Relaxed structures: R-3m AgScO2(01-12) on Pnnm RuAs2(101)

2 cells of AgScO2(01-12) on 1 of RuAs2(101), with [2-1-10] along [010]; the film is strained by −3.2% and −4.1% in the plane and +3.6% along its normal. The learned potential PET-MAD placed the film on the substrate, for up to three pairs of terminations. DFT then relaxed up to 6 Å on each side of the interface, with the rest of the substrate held and the rest of the film rigid, and the same atoms of each slab alone.

The interface (14 Ag, 36 As, 28 O, 18 Ru and 14 Sc atoms), relaxed in r2SCAN+rVV10:
110
Lattice="6.1928 0 0 0 6.1973 0 0 0 56" pbc="T T F"
As 0.852 1.484 7.34
As 2.245 4.581 7.332
Ru 3.028 2.346 7.81
Ru 0.07 5.446 7.808
As 3.943 0.094 7.92
As 5.352 3.191 7.92
As 0.831 0.02 9.901
As 2.267 3.124 9.902
Ru 3.109 0.825 10.327
Ru 6.182 3.924 10.329
As 5.352 1.666 10.732
As 3.94 4.767 10.732
As 2.269 1.658 12.478
As 0.827 4.756 12.478
Ru 0 2.468 12.925
Ru 3.096 5.566 12.925
As 5.366 0.179 13.371
As 3.923 3.278 13.371
As 2.269 0.213 15.098
As 0.827 3.312 15.098
Ru 0 1.024 15.545
Ru 3.096 4.122 15.545
As 3.923 1.834 15.991
As 5.366 4.932 15.991
As 0.827 1.868 17.718
As 2.269 4.966 17.718
Ru 3.096 2.678 18.165
Ru 0 5.777 18.165
As 3.923 0.39 18.611
As 5.366 3.488 18.611
As 0.827 0.424 20.338
As 2.269 3.522 20.338
Ru 3.096 1.234 20.785
Ru 0 4.333 20.785
As 5.366 2.044 21.231
As 3.923 5.143 21.231
As 2.269 2.078 22.958
As 0.827 5.177 22.958
Ru 0 2.888 23.405
Ru 3.096 5.987 23.405
As 5.366 0.6 23.851
As 3.923 3.699 23.851
As 2.281 0.627 25.588
As 0.842 3.724 25.561
Ru 0.02 1.455 26.027
Ru 3.089 4.539 26.014
As 5.368 5.362 26.416
As 3.92 2.242 26.498
As 2.234 5.315 28.248
As 0.859 2.188 28.251
Ru 6.136 6.145 28.523
Ru 3.12 3.086 28.61
As 5.385 3.868 28.919
As 3.951 0.732 29.098
O 2.705 3.568 30.77
O 5.74 3.632 30.79
Ag 2.684 5.581 31.424
Sc 4.185 2.381 31.488
Ag 5.794 5.651 31.469
Sc 1.149 2.558 31.561
O 2.62 1.304 32.301
O 5.815 1.363 32.309
O 1.133 3.238 33.485
O 4.206 3.197 33.453
Ag 4.214 5.134 34.18
Ag 1.125 5.168 34.196
Sc 2.674 2.042 34.27
Sc 5.761 2.061 34.263
O 1.117 0.874 34.975
O 4.221 0.854 34.965
O 2.669 2.668 36.31
O 5.765 2.668 36.31
Sc 1.122 1.474 36.982
Sc 4.218 1.474 36.982
Ag 2.671 4.574 36.978
Ag 5.767 4.574 36.978
O 2.671 0.279 37.651
O 5.767 0.279 37.651
O 1.121 1.908 39.062
O 4.217 1.908 39.062
Sc 2.67 0.714 39.733
Sc 5.767 0.714 39.733
Ag 1.123 3.814 39.73
Ag 4.219 3.814 39.73
O 1.122 5.717 40.403
O 4.219 5.717 40.403
O 2.669 1.148 41.814
O 5.765 1.148 41.814
Ag 2.671 3.054 42.482
Ag 5.767 3.054 42.482
Sc 1.122 6.152 42.485
Sc 4.218 6.152 42.485
O 2.671 4.957 43.155
O 5.767 4.957 43.155
O 1.121 0.549 44.486
O 4.218 0.549 44.486
Ag 1.123 2.471 45.156
Ag 4.219 2.471 45.156
Sc 2.67 5.604 45.227
Sc 5.766 5.604 45.227
O 1.122 4.374 45.882
O 4.218 4.374 45.882
O 2.669 6.127 47.268
O 5.765 6.127 47.268
Ag 2.671 1.887 47.897
Ag 5.768 1.887 47.897
Sc 1.123 4.784 47.874
Sc 4.219 4.784 47.874
O 2.67 3.799 48.638
O 5.766 3.799 48.638

The strained slab of R-3m AgScO2(01-12) alone (14 Ag, 28 O and 14 Sc atoms), relaxed in r2SCAN+rVV10:
56
Lattice="6.1928 0 0 0 6.1973 0 0 0 32" pbc="T T F"
O 2.647 3.738 7.103
O 5.743 3.738 7.103
Sc 1.098 2.744 7.848
Sc 4.195 2.744 7.848
Ag 2.647 5.641 7.856
Ag 5.743 5.641 7.856
O 2.647 1.401 8.464
O 5.743 1.401 8.464
O 1.098 3.169 9.841
O 4.195 3.169 9.84
Sc 2.647 1.941 10.506
Sc 5.743 1.941 10.506
Ag 1.099 5.076 10.559
Ag 4.195 5.076 10.559
O 1.099 0.796 11.239
O 4.195 0.796 11.239
O 2.646 2.592 12.578
O 5.743 2.592 12.578
Sc 1.099 1.399 13.25
Sc 4.196 1.399 13.25
Ag 2.648 4.498 13.246
Ag 5.745 4.498 13.246
O 2.648 0.204 13.919
O 5.744 0.204 13.919
O 1.098 1.832 15.33
O 4.194 1.832 15.33
Sc 2.647 0.639 16.001
Sc 5.744 0.639 16.001
Ag 1.1 3.738 15.998
Ag 4.197 3.738 15.998
O 1.1 5.641 16.671
O 4.196 5.641 16.671
O 2.646 1.072 18.082
O 5.743 1.072 18.082
Ag 2.648 2.978 18.75
Ag 5.745 2.978 18.75
Sc 1.099 6.076 18.753
Sc 4.196 6.076 18.753
O 2.648 4.881 19.423
O 5.744 4.881 19.423
O 1.099 0.473 20.754
O 4.195 0.473 20.754
Ag 1.1 2.395 21.424
Ag 4.196 2.395 21.424
Sc 2.647 5.528 21.495
Sc 5.743 5.528 21.495
O 1.099 4.298 22.149
O 4.196 4.298 22.149
O 2.646 6.051 23.536
O 5.742 6.051 23.536
Sc 1.1 4.708 24.142
Sc 4.197 4.708 24.142
Ag 2.648 1.811 24.165
Ag 5.745 1.811 24.165
O 2.647 3.723 24.906
O 5.744 3.723 24.906
